Relaxed structures: monolayer Bi2Te3 on Ir(100)

The learned potential PET-MAD placed the sheet on the contact. DFT then relaxed the sheet and the contact's outer planes.

The sheet on a slab of the contact (Bi14Ir80Te21), relaxed in r2SCAN+rVV10:
115
Lattice="0 7.5726 0 -15.3022 -3.7863 0 0 0 32.3125" pbc="T T F"
Ir -13.39 -1.893 7.016
Ir -9.564 -1.893 7.016
Ir -11.477 0 7.016
Ir -7.651 0 7.016
Ir -3.826 0 7.016
Ir 0 0 7.016
Ir -13.39 1.893 7.016
Ir -9.564 1.893 7.016
Ir -5.738 1.893 7.016
Ir -1.913 1.893 7.016
Ir -11.477 3.786 7.016
Ir -7.651 3.786 7.016
Ir -3.826 3.786 7.016
Ir 0 3.786 7.016
Ir -5.738 5.679 7.016
Ir -1.913 5.68 7.016
Ir -11.477 -1.893 8.844
Ir -7.651 -1.893 8.844
Ir -13.39 0 8.844
Ir -9.564 0 8.844
Ir -5.738 0 8.844
Ir -1.913 0 8.844
Ir -11.477 1.893 8.844
Ir -7.651 1.893 8.844
Ir -3.826 1.893 8.844
Ir 0 1.893 8.844
Ir -13.39 3.786 8.844
Ir -9.564 3.786 8.844
Ir -5.738 3.786 8.844
Ir -1.913 3.786 8.844
Ir -3.826 5.68 8.844
Ir 0 5.68 8.844
Ir -13.39 -1.893 10.797
Ir -9.564 -1.893 10.797
Ir -11.477 0 10.797
Ir -7.651 0 10.797
Ir -3.826 0 10.797
Ir 0 0 10.797
Ir -13.39 1.893 10.797
Ir -9.564 1.893 10.797
Ir -5.738 1.893 10.797
Ir -1.913 1.893 10.797
Ir -11.477 3.786 10.797
Ir -7.651 3.786 10.797
Ir -3.826 3.786 10.797
Ir 0 3.786 10.797
Ir -5.738 5.679 10.797
Ir -1.913 5.68 10.797
Ir -11.477 -1.893 12.73
Ir -7.651 -1.893 12.73
Ir -13.39 0 12.73
Ir -9.564 0 12.73
Ir -5.738 0 12.73
Ir -1.913 0 12.73
Ir -11.477 1.893 12.73
Ir -7.651 1.893 12.73
Ir -3.826 1.893 12.73
Ir 0 1.893 12.73
Ir -13.39 3.786 12.73
Ir -9.564 3.786 12.73
Ir -5.738 3.786 12.73
Ir -1.913 3.786 12.73
Ir -3.826 5.68 12.73
Ir 0 5.68 12.73
Ir -15.296 -3.759 14.572
Ir -13.402 -1.902 14.633
Ir -9.547 -1.912 14.639
Ir -7.647 -0.024 14.633
Ir -3.836 0.025 14.634
Ir -13.41 1.902 14.617
Ir -9.565 1.904 14.623
Ir -5.751 1.892 14.569
Ir -11.482 3.835 14.566
Ir -7.638 3.801 14.621
Ir -3.835 3.756 14.641
Ir -0.002 3.767 14.564
Ir -5.731 5.677 14.6
Ir -1.923 5.679 14.626
Ir -11.482 -0.032 14.669
Ir -1.888 1.89 14.704
Te -11.51 1.997 16.39
Te -0.03 5.679 16.426
Te -7.655 1.887 16.453
Te -3.82 5.679 16.465
Bi -4.109 1.884 16.71
Bi -7.49 5.64 16.682
Te -10.655 -1.461 16.989
Te -13.599 -1.545 17.218
Te -1.162 1.89 17.261
Bi -10.287 3.048 19.081
Bi -9.093 0.192 19.251
Bi -14.732 -3.623 19.358
Bi -12.903 1.373 19.613
Bi -1.999 4.297 19.763
Te -4.274 3.088 21.103
Te -1.992 6.962 21.068
Te -10.954 -0.711 21.311
Te -6.531 -0.626 21.275
Te -15.102 -0.552 21.36
Te -8.646 3.165 21.521
Te -13.02 3.364 21.769
Bi -4.381 5.592 23.133
Bi -8.605 -1.826 23.216
Bi -2.164 1.972 23.341
Bi -6.443 1.712 23.353
Bi -15.3 1.928 23.421
Bi -10.733 1.915 23.521
Bi -13.066 -1.769 23.904
Te -6.417 4.464 24.944
Te -4.223 0.524 24.978
Te -2.246 4.371 25.056
Te -8.557 0.669 25.163
Te -0.062 0.681 25.211
Te -10.789 4.449 25.231
Te -13.132 0.811 25.33

The sheet on a slab of the contact (Bi14Ir96Te21), relaxed in r2SCAN+rVV10:
131
Lattice="0 7.5726 0 -15.3022 -3.7863 0 0 0 34.0184" pbc="T T F"
Ir -11.477 -1.893 7
Ir -7.651 -1.893 7
Ir -13.39 0 7
Ir -9.564 0 7
Ir -5.738 0 7
Ir -1.913 0 7
Ir -11.477 1.893 7
Ir -7.651 1.893 7
Ir -3.826 1.893 7
Ir 0 1.893 7
Ir -13.39 3.786 7
Ir -9.564 3.786 7
Ir -5.738 3.786 7
Ir -1.913 3.786 7
Ir -3.826 5.68 7
Ir 0 5.68 7
Ir -13.39 -1.893 8.827
Ir -9.564 -1.893 8.827
Ir -11.477 0 8.827
Ir -7.651 0 8.827
Ir -3.826 0 8.827
Ir 0 0 8.827
Ir -13.39 1.893 8.827
Ir -9.564 1.893 8.827
Ir -5.738 1.893 8.827
Ir -1.913 1.893 8.827
Ir -11.477 3.786 8.827
Ir -7.651 3.786 8.827
Ir -3.826 3.786 8.827
Ir 0 3.786 8.827
Ir -5.738 5.679 8.827
Ir -1.913 5.68 8.827
Ir -11.477 -1.893 10.771
Ir -7.651 -1.893 10.771
Ir -13.39 0 10.771
Ir -9.564 0 10.771
Ir -5.738 0 10.771
Ir -1.913 0 10.771
Ir -11.477 1.893 10.771
Ir -7.651 1.893 10.771
Ir -3.826 1.893 10.771
Ir 0 1.893 10.771
Ir -13.39 3.786 10.771
Ir -9.564 3.786 10.771
Ir -5.738 3.786 10.771
Ir -1.913 3.786 10.771
Ir -3.826 5.68 10.771
Ir 0 5.68 10.771
Ir -13.39 -1.893 12.71
Ir -9.564 -1.893 12.71
Ir -11.477 0 12.71
Ir -7.651 0 12.71
Ir -3.826 0 12.71
Ir 0 0 12.71
Ir -13.39 1.893 12.71
Ir -9.564 1.893 12.71
Ir -5.738 1.893 12.71
Ir -1.913 1.893 12.71
Ir -11.477 3.786 12.71
Ir -7.651 3.786 12.71
Ir -3.826 3.786 12.71
Ir 0 3.786 12.71
Ir -5.738 5.679 12.71
Ir -1.913 5.68 12.71
Ir -11.477 -1.893 14.632
Ir -7.651 -1.893 14.632
Ir -13.39 0 14.632
Ir -9.564 0 14.632
Ir -5.738 0 14.632
Ir -1.913 0 14.632
Ir -11.477 1.893 14.632
Ir -7.651 1.893 14.632
Ir -3.826 1.893 14.632
Ir 0 1.893 14.632
Ir -13.39 3.786 14.632
Ir -9.564 3.786 14.632
Ir -5.738 3.786 14.632
Ir -1.913 3.786 14.632
Ir -3.826 5.68 14.632
Ir 0 5.68 14.632
Ir -15.296 -3.757 16.483
Ir -13.399 -1.904 16.526
Ir -9.545 -1.912 16.549
Ir -7.644 -0.024 16.533
Ir -3.833 0.024 16.542
Ir -13.405 1.902 16.52
Ir -9.56 1.903 16.528
Ir -5.748 1.891 16.474
Ir -11.484 3.834 16.477
Ir -7.641 3.799 16.524
Ir -3.833 3.756 16.547
Ir 0 3.771 16.478
Ir -5.729 5.676 16.508
Ir -1.923 5.681 16.53
Ir -11.481 -0.032 16.574
Ir -1.89 1.891 16.597
Te -11.501 1.998 18.298
Te -0.027 5.698 18.333
Te -7.64 1.881 18.354
Te -3.822 5.677 18.37
Bi -4.108 1.882 18.62
Bi -7.484 5.636 18.584
Te -10.653 -1.472 18.904
Te -13.595 -1.445 19.094
Te -1.165 1.921 19.168
Bi -10.019 3.031 20.957
Bi -14.596 -3.521 21.188
Bi -8.974 0.108 21.212
Bi -12.709 1.524 21.531
Bi -1.894 4.426 21.642
Te -4.176 3.228 22.982
Te -1.907 7.084 22.972
Te -14.985 -0.416 23.221
Te -6.459 -0.428 23.167
Te -10.864 -0.529 23.336
Te -8.554 3.365 23.463
Te -12.891 3.555 23.629
Bi -4.247 5.75 25.011
Bi -8.495 -1.629 25.189
Bi -2.049 2.108 25.191
Bi -6.335 1.913 25.267
Bi -15.179 2.092 25.262
Bi -10.634 2.106 25.445
Bi -12.969 -1.604 25.821
Te -4.101 0.676 26.851
Te -2.129 4.533 26.891
Te -6.282 4.633 26.863
Te -15.278 -2.967 27.086
Te -8.447 0.867 27.089
Te -13.047 0.976 27.23
Te -10.687 4.645 27.168
